Relaxed structures: Pnma GdGaO3(110) on P63mc GaN(10-10)

1 cell of GdGaO3(110) on 3 of GaN(10-10), with [001] along [0001]; the film is strained by +1.8% and −1.9% in the plane and +0.5% along its normal. The learned potential PET-MAD placed the film on the substrate, for up to three pairs of terminations. DFT then relaxed up to 6 Å on each side of the interface, with the rest of the substrate held and the rest of the film rigid, and the same atoms of each slab alone.

The interface (60 Ga, 18 Gd, 42 N and 54 O atoms), relaxed in r2SCAN+rVV10:
174
Lattice="0 5.1828 0 -9.5471 0 0 0 0 53.76" pbc="T T F"
N -6.364 3.224 7.345
N -3.182 3.224 7.345
N 0.001 3.224 7.345
Ga -6.366 5.015 7.609
Ga -3.183 5.015 7.609
Ga -0.001 5.015 7.609
Ga -7.954 2.605 8.15
Ga -4.772 2.605 8.15
Ga -1.59 2.605 8.15
N -7.957 0.658 8.224
N -4.774 0.658 8.224
N -1.592 0.658 8.224
N -7.955 3.223 10.07
N -4.773 3.223 10.07
N -1.59 3.223 10.07
Ga -7.957 5.163 10.124
Ga -4.774 5.163 10.124
Ga -1.592 5.163 10.124
N -6.367 0.646 10.988
N -3.184 0.646 10.988
N -0.002 0.646 10.988
Ga -9.546 2.606 10.978
Ga -6.364 2.606 10.978
Ga -3.181 2.606 10.978
Ga -6.365 0 12.826
Ga -3.182 0 12.826
Ga 0 0 12.826
N -6.365 3.23 12.826
N -3.182 3.23 12.826
N 0 3.23 12.826
N -7.956 0.639 13.745
N -4.774 0.639 13.745
N -1.591 0.639 13.745
Ga -7.956 2.591 13.745
Ga -4.774 2.591 13.745
Ga -1.591 2.591 13.745
Ga -7.956 0 15.582
Ga -4.774 0 15.582
Ga -1.591 0 15.582
N -7.956 3.23 15.582
N -4.774 3.23 15.582
N -1.591 3.23 15.582
N -6.365 0.639 16.501
N -3.182 0.639 16.501
N 0 0.639 16.501
Ga -6.365 2.591 16.501
Ga -3.182 2.591 16.501
Ga 0 2.591 16.501
Ga -6.365 0 18.338
Ga -3.182 0 18.338
Ga 0 0 18.338
N -6.365 3.23 18.338
N -3.182 3.23 18.338
N 0 3.23 18.338
N -7.956 0.639 19.257
N -4.774 0.639 19.257
N -1.591 0.639 19.257
Ga -7.956 2.591 19.257
Ga -4.774 2.591 19.257
Ga -1.591 2.591 19.257
Ga -7.916 0.001 21.1
Ga -4.811 0.009 21.096
N -7.92 3.231 21.098
N -4.8 3.238 21.097
N -1.575 3.226 21.078
Ga -1.582 5.176 21.082
N -3.198 0.645 21.931
N -9.515 0.627 21.968
Ga -9.518 2.572 21.964
Ga -3.189 2.59 21.952
N -6.368 0.644 22.108
Ga -6.358 2.603 22.082
Ga -3.259 0.003 23.747
N -9.516 3.191 23.797
N -3.16 3.231 23.769
Ga -9.511 5.133 23.783
Ga -6.313 0.053 24.027
N -6.356 3.267 23.966
N -1.591 0.531 24.536
Ga -1.571 2.415 24.542
Ga -7.98 2.601 24.814
Ga -4.702 2.606 24.76
N -8.02 0.655 24.889
N -4.696 0.704 24.865
O -1.66 2.565 26.417
O -4.208 3.522 26.404
O -8.319 3.366 26.494
Gd -2.087 4.822 26.544
Ga -8.267 0.025 26.714
Ga -3.305 2.355 27.538
O -0.303 0.204 27.834
O -7.143 1.005 27.828
Gd -5.429 4.752 28.08
O -3.198 0.609 28.257
Gd -9.311 2.486 28.415
O -4.847 2.65 28.719
O -2.072 3.223 28.71
O -7.356 3.66 28.984
Ga -6.495 2.098 29.6
Ga -1.703 4.761 29.664
O -5.548 0.509 30.208
O -8.23 1.587 30.434
Gd -3.532 2.09 30.467
O -0.331 3.767 30.629
O -1.427 1.127 30.675
O -3.199 4.283 30.859
Gd -7.782 4.62 30.979
O -5.774 3.114 31.212
Ga -0.041 2.135 31.748
Ga -4.843 4.74 31.835
O -3.829 1.135 32.478
Gd -1.845 4.843 32.636
O -6.483 0.08 32.804
O -9.306 0.548 32.948
O -8.259 3.166 32.931
O -1.486 2.69 33.083
Gd -6.167 2.258 33.244
O -4.163 3.714 33.402
Ga -3.178 2.145 34.061
Ga -7.95 4.735 34.063
O -2.192 0.575 34.722
Gd -0.191 2.027 34.881
O -4.87 1.601 35.042
O -7.646 1.123 35.193
O -6.597 3.74 35.177
O -9.419 4.209 35.321
Gd -4.51 4.63 35.49
O -2.53 3.153 35.647
Ga -6.294 2.144 36.306
Ga -1.52 4.734 36.307
O -0.513 1.135 36.967
Gd -8.076 4.843 37.125
O -3.167 0.08 37.293
O -5.99 0.548 37.437
O -4.942 3.166 37.419
O -7.717 2.69 37.572
Gd -2.851 2.258 37.733
O -0.848 3.714 37.891
Ga -9.409 2.145 38.55
Ga -4.634 4.735 38.552
O -8.423 0.575 39.211
Gd -6.422 2.027 39.37
O -1.554 1.601 39.531
O -4.33 1.123 39.682
O -3.281 3.74 39.666
O -6.103 4.209 39.81
Gd -1.194 4.63 39.979
O -8.762 3.153 40.136
Ga -2.978 2.144 40.795
Ga -7.751 4.734 40.796
O -6.762 1.168 41.434
Gd -4.798 4.859 41.573
O -9.414 0.084 41.731
O -1.584 3.124 41.806
O -2.707 0.525 41.933
O -4.402 2.714 42.139
Gd -9.05 2.234 42.189
O -7.065 3.771 42.368
Ga -1.306 4.635 42.961
Ga -6.08 2.228 43.078
O -5.13 0.605 43.669
Gd -3.079 1.846 43.937
O -1.025 1.033 44.042
O -7.722 1.68 44.006
O -9.477 3.651 44.043
O -2.683 3.957 44.238
Gd -7.49 4.686 44.444
O -5.598 3.329 44.784
Ga -4.333 4.614 44.973
Ga -9.312 1.937 45.238
O -3.354 0.619 45.908
O -8.771 0.31 46.042
Gd -1.258 4.683 45.993
O -0.892 2.668 46.452

The strained slab of Pnma GdGaO3(110) alone (18 Ga, 18 Gd and 54 O atoms), relaxed in r2SCAN+rVV10:
90
Lattice="0 5.1828 0 -9.5471 0 0 0 0 33.6" pbc="T T F"
O -2.047 1.667 6.667
O -3.799 3.958 7.02
Gd -1.743 4.766 7.035
O -9.19 3.656 7.143
Ga -3.255 2.344 7.845
Ga -8.225 4.835 8.092
O -7.007 0.972 8.309
Gd -5.088 4.8 8.642
O -0.317 0.271 8.86
O -3.073 0.647 9.017
O -4.855 2.582 9.049
Gd -9.502 2.418 9.13
O -2.024 3.263 9.052
O -7.416 3.684 9.396
Ga -6.484 2.076 10.015
Ga -1.716 4.837 10.12
O -5.515 0.543 10.742
Gd -3.517 2.068 10.903
O -8.156 1.62 10.964
O -0.339 3.763 11.165
O -1.407 1.174 11.258
O -3.174 4.254 11.335
Gd -7.772 4.625 11.513
O -5.784 3.147 11.639
Ga -0.043 2.154 12.282
Ga -4.808 4.745 12.322
O -3.805 1.143 12.973
Gd -1.821 4.851 13.13
O -6.459 0.088 13.299
O -9.282 0.556 13.442
O -8.234 3.174 13.425
O -1.461 2.698 13.577
Gd -6.143 2.266 13.738
O -4.139 3.722 13.897
Ga -3.154 2.153 14.556
Ga -7.926 4.742 14.557
O -2.168 0.582 15.216
Gd -0.167 2.035 15.375
O -4.845 1.609 15.537
O -7.622 1.131 15.688
O -6.573 3.748 15.671
O -9.395 4.216 15.815
Gd -4.486 4.637 15.985
O -2.506 3.16 16.142
Ga -6.27 2.152 16.801
Ga -1.496 4.742 16.802
O -0.489 1.143 17.462
Gd -8.052 4.851 17.619
O -3.143 0.088 17.788
O -5.966 0.556 17.931
O -4.918 3.174 17.914
O -7.692 2.698 18.066
Gd -2.827 2.266 18.227
O -0.823 3.722 18.386
Ga -9.385 2.153 19.045
Ga -4.61 4.742 19.046
O -8.399 0.582 19.705
Gd -6.398 2.035 19.864
O -1.529 1.609 20.026
O -4.306 1.131 20.177
O -3.256 3.748 20.16
O -6.079 4.216 20.304
Gd -1.17 4.637 20.473
O -8.737 3.16 20.631
Ga -2.954 2.152 21.29
Ga -7.727 4.742 21.291
O -6.738 1.176 21.929
Gd -4.774 4.867 22.068
O -9.389 0.092 22.226
O -1.56 3.132 22.3
O -2.683 0.533 22.428
O -4.378 2.721 22.633
Gd -9.026 2.242 22.684
O -7.041 3.779 22.863
Ga -1.282 4.643 23.456
Ga -6.056 2.236 23.572
O -5.106 0.612 24.163
Gd -3.055 1.854 24.431
O -1.001 1.041 24.536
O -7.698 1.688 24.501
O -9.453 3.659 24.538
O -2.659 3.965 24.733
Gd -7.466 4.694 24.938
O -5.574 3.337 25.278
Ga -4.309 4.622 25.467
Ga -9.288 1.945 25.732
O -3.33 0.627 26.402
O -8.746 0.318 26.537
Gd -1.234 4.69 26.488
O -0.868 2.676 26.947

The interface (60 Ga, 18 Gd, 42 N and 54 O atoms), relaxed in r2SCAN+rVV10:
174
Lattice="0 5.1828 0 -9.5471 0 0 0 0 53.76" pbc="T T F"
N -6.364 3.224 7.179
N -3.182 3.224 7.179
N 0.001 3.224 7.179
Ga -6.366 5.015 7.443
Ga -3.183 5.015 7.443
Ga -0.001 5.015 7.443
Ga -7.954 2.605 7.984
Ga -4.772 2.605 7.984
Ga -1.59 2.605 7.984
N -7.957 0.658 8.058
N -4.774 0.658 8.058
N -1.592 0.658 8.058
N -7.955 3.223 9.904
N -4.773 3.223 9.904
N -1.59 3.223 9.904
Ga -7.957 5.163 9.958
Ga -4.774 5.163 9.958
Ga -1.592 5.163 9.958
N -6.367 0.646 10.822
N -3.184 0.646 10.822
N -0.002 0.646 10.822
Ga -9.546 2.606 10.812
Ga -6.364 2.606 10.812
Ga -3.181 2.606 10.812
Ga -6.365 0 12.661
Ga -3.182 0 12.661
Ga 0 0 12.661
N -6.365 3.23 12.661
N -3.182 3.23 12.661
N 0 3.23 12.661
N -7.956 0.639 13.579
N -4.774 0.639 13.579
N -1.591 0.639 13.579
Ga -7.956 2.591 13.579
Ga -4.774 2.591 13.579
Ga -1.591 2.591 13.579
Ga -7.956 0 15.417
Ga -4.774 0 15.417
Ga -1.591 0 15.417
N -7.956 3.23 15.417
N -4.774 3.23 15.417
N -1.591 3.23 15.417
N -6.365 0.639 16.335
N -3.182 0.639 16.335
N 0 0.639 16.335
Ga -6.365 2.591 16.335
Ga -3.182 2.591 16.335
Ga 0 2.591 16.335
Ga -6.365 0 18.173
Ga -3.182 0 18.173
Ga 0 0 18.173
N -6.365 3.23 18.173
N -3.182 3.23 18.173
N 0 3.23 18.173
N -7.956 0.639 19.091
N -4.774 0.639 19.091
N -1.591 0.639 19.091
Ga -7.956 2.591 19.091
Ga -4.774 2.591 19.091
Ga -1.591 2.591 19.091
Ga -7.926 0.007 20.918
Ga -1.645 0.004 20.901
N -7.953 3.236 20.937
N -4.766 3.224 20.95
N -1.607 3.24 20.929
Ga -4.758 0.004 20.96
N -0.029 0.671 21.687
Ga -6.371 2.57 21.84
Ga -0.012 2.607 21.828
N -6.35 0.624 21.857
N -3.171 0.628 21.913
Ga -3.167 2.578 21.862
Ga -0.082 0.032 23.452
N -6.371 3.207 23.732
N -0.023 3.259 23.688
N -3.167 3.229 23.752
Ga -6.361 5.163 23.765
Ga -3.136 0.005 23.86
N -8.06 0.59 24.344
Ga -4.771 2.417 24.362
Ga -7.973 2.451 24.532
N -4.769 0.606 24.649
Ga -1.579 2.541 24.623
N -1.479 0.637 24.67
Gd -9.123 4.885 26.196
O -8.241 2.897 26.358
O -1.523 3.342 26.421
O -7.053 0.515 26.801
Ga -1.24 2.224 27.787
Ga -5.864 4.923 27.825
O -0.19 0.735 28.162
Gd -7.675 2.086 28.342
O -2.796 1.715 28.629
O -4.569 3.942 28.682
O -5.625 1.256 28.942
O -7.341 4.239 29.012
Gd -2.479 4.751 29.046
O -0.482 3.337 29.157
Ga -4.269 2.278 29.756
Ga -8.983 4.83 29.907
O -8.115 1.257 30.523
O -1.139 0.177 30.821
Gd -6.008 4.968 30.759
O -2.942 3.308 30.922
O -3.885 0.697 30.98
O -5.705 2.785 31.141
Gd -0.835 2.371 31.291
O -8.404 3.828 31.48
Ga -7.388 2.279 32.084
Ga -2.617 4.874 32.099
O -6.392 0.708 32.765
Gd -4.409 2.183 32.922
O -9.047 1.763 33.091
O -2.323 1.295 33.235
O -1.275 3.86 33.217
O -4.049 4.336 33.37
Gd -8.731 4.767 33.531
O -6.727 3.312 33.689
Ga -0.967 2.291 34.349
Ga -5.741 4.881 34.348
O -4.755 1.268 35.009
Gd -2.754 4.998 35.168
O -7.433 0.242 35.329
O -0.662 0.72 35.48
O -9.16 3.285 35.464
O -2.435 2.817 35.608
Gd -7.073 2.396 35.777
O -5.094 3.873 35.934
Ga -4.084 2.292 36.594
Ga -8.858 4.881 36.593
O -3.076 0.708 37.254
Gd -1.093 2.183 37.411
O -5.731 1.763 37.58
O -8.554 1.295 37.724
O -7.506 3.86 37.706
O -0.733 4.336 37.859
Gd -5.415 4.767 38.02
O -3.411 3.312 38.178
Ga -7.198 2.291 38.839
Ga -2.425 4.881 38.837
O -1.439 1.268 39.498
Gd -8.985 4.998 39.657
O -4.117 0.242 39.818
O -6.893 0.72 39.969
O -5.844 3.285 39.953
O -8.666 2.817 40.097
Gd -3.757 2.396 40.266
O -1.778 3.873 40.423
Ga -0.768 2.292 41.083
Ga -5.542 4.881 41.082
O -9.316 0.73 41.658
Gd -7.278 2.199 41.835
O -2.461 1.749 42.031
O -4.226 3.83 42.199
O -5.226 1.261 42.253
O -7 4.351 42.304
Gd -2.168 4.779 42.425
O -0.144 3.356 42.628
Ga -8.681 4.927 43.19
Ga -3.903 2.267 43.46
O -7.75 1.33 43.834
O -0.794 0.393 44.205
Gd -5.706 4.93 44.158
O -2.479 3.273 44.329
O -3.58 0.574 44.447
O -5.412 2.814 44.64
Gd -0.379 2.523 44.706
O -8.071 3.921 44.781
Ga -2.228 4.86 45.324
Ga -6.967 2.109 45.404
O -6.4 0.451 46.138
O -8.556 2.009 46.494
O -1.045 4.303 46.561
Gd -8.477 4.978 46.617

The strained slab of Pnma GdGaO3(110) alone (18 Ga, 18 Gd and 54 O atoms), relaxed in r2SCAN+rVV10:
90
Lattice="0 5.1828 0 -9.5471 0 0 0 0 33.6" pbc="T T F"
Gd -9.245 4.812 6.708
O -7.097 0.255 6.762
O -9.164 2.548 6.84
O -1.787 4.096 7.202
Ga -1.198 2.462 7.943
Ga -5.941 4.91 8.021
O -0.146 0.677 8.577
Gd -7.794 2.082 8.67
O -2.755 1.797 8.751
O -4.63 3.99 8.921
O -5.676 1.297 9.026
O -7.411 4.247 9.126
Gd -2.481 4.825 9.2
O -0.402 3.264 9.498
Ga -4.276 2.311 9.916
Ga -9.05 4.844 10.178
O -8.059 1.229 10.755
Gd -6.023 4.98 10.945
O -1.169 0.193 11.085
O -2.983 3.323 11.134
O -3.936 0.751 11.166
O -5.738 2.796 11.316
Gd -0.897 2.382 11.532
O -8.383 3.845 11.696
Ga -7.396 2.29 12.308
Ga -2.652 4.887 12.287
O -6.407 0.718 12.97
Gd -4.423 2.193 13.128
O -9.061 1.773 13.296
O -2.337 1.305 13.44
O -1.289 3.87 13.423
O -4.063 4.346 13.575
Gd -8.745 4.777 13.736
O -6.741 3.322 13.894
Ga -0.981 2.301 14.555
Ga -5.755 4.891 14.553
O -4.769 1.278 15.214
Gd -2.768 5.008 15.373
O -7.447 0.252 15.534
O -0.676 0.73 15.685
O -9.174 3.296 15.669
O -2.45 2.827 15.813
Gd -7.088 2.406 15.982
O -5.108 3.883 16.139
Ga -4.098 2.302 16.799
Ga -8.872 4.891 16.799
O -3.09 0.718 17.459
Gd -1.107 2.193 17.617
O -5.745 1.773 17.785
O -8.568 1.305 17.929
O -7.52 3.87 17.912
O -0.747 4.346 18.064
Gd -5.429 4.777 18.225
O -3.425 3.322 18.383
Ga -7.212 2.301 19.044
Ga -2.439 4.891 19.042
O -1.454 1.278 19.703
Gd -8.999 5.008 19.862
O -4.131 0.252 20.023
O -6.907 0.73 20.174
O -5.858 3.296 20.158
O -8.681 2.827 20.302
Gd -3.771 2.406 20.471
O -1.792 3.883 20.628
Ga -0.782 2.302 21.288
Ga -5.556 4.891 21.288
O -9.33 0.74 21.863
Gd -7.292 2.209 22.041
O -2.475 1.759 22.236
O -4.24 3.84 22.405
O -5.24 1.271 22.459
O -7.014 4.362 22.509
Gd -2.182 4.79 22.63
O -0.158 3.366 22.833
Ga -8.695 4.937 23.395
Ga -3.917 2.277 23.666
O -7.765 1.341 24.039
O -0.808 0.403 24.41
Gd -5.72 4.94 24.363
O -2.493 3.283 24.534
O -3.594 0.585 24.652
O -5.426 2.824 24.845
Gd -0.393 2.533 24.911
O -8.085 3.932 24.987
Ga -2.242 4.87 25.53
Ga -6.981 2.119 25.61
O -6.414 0.462 26.343
O -8.57 2.019 26.699
O -1.059 4.313 26.766
Gd -8.491 4.988 26.822
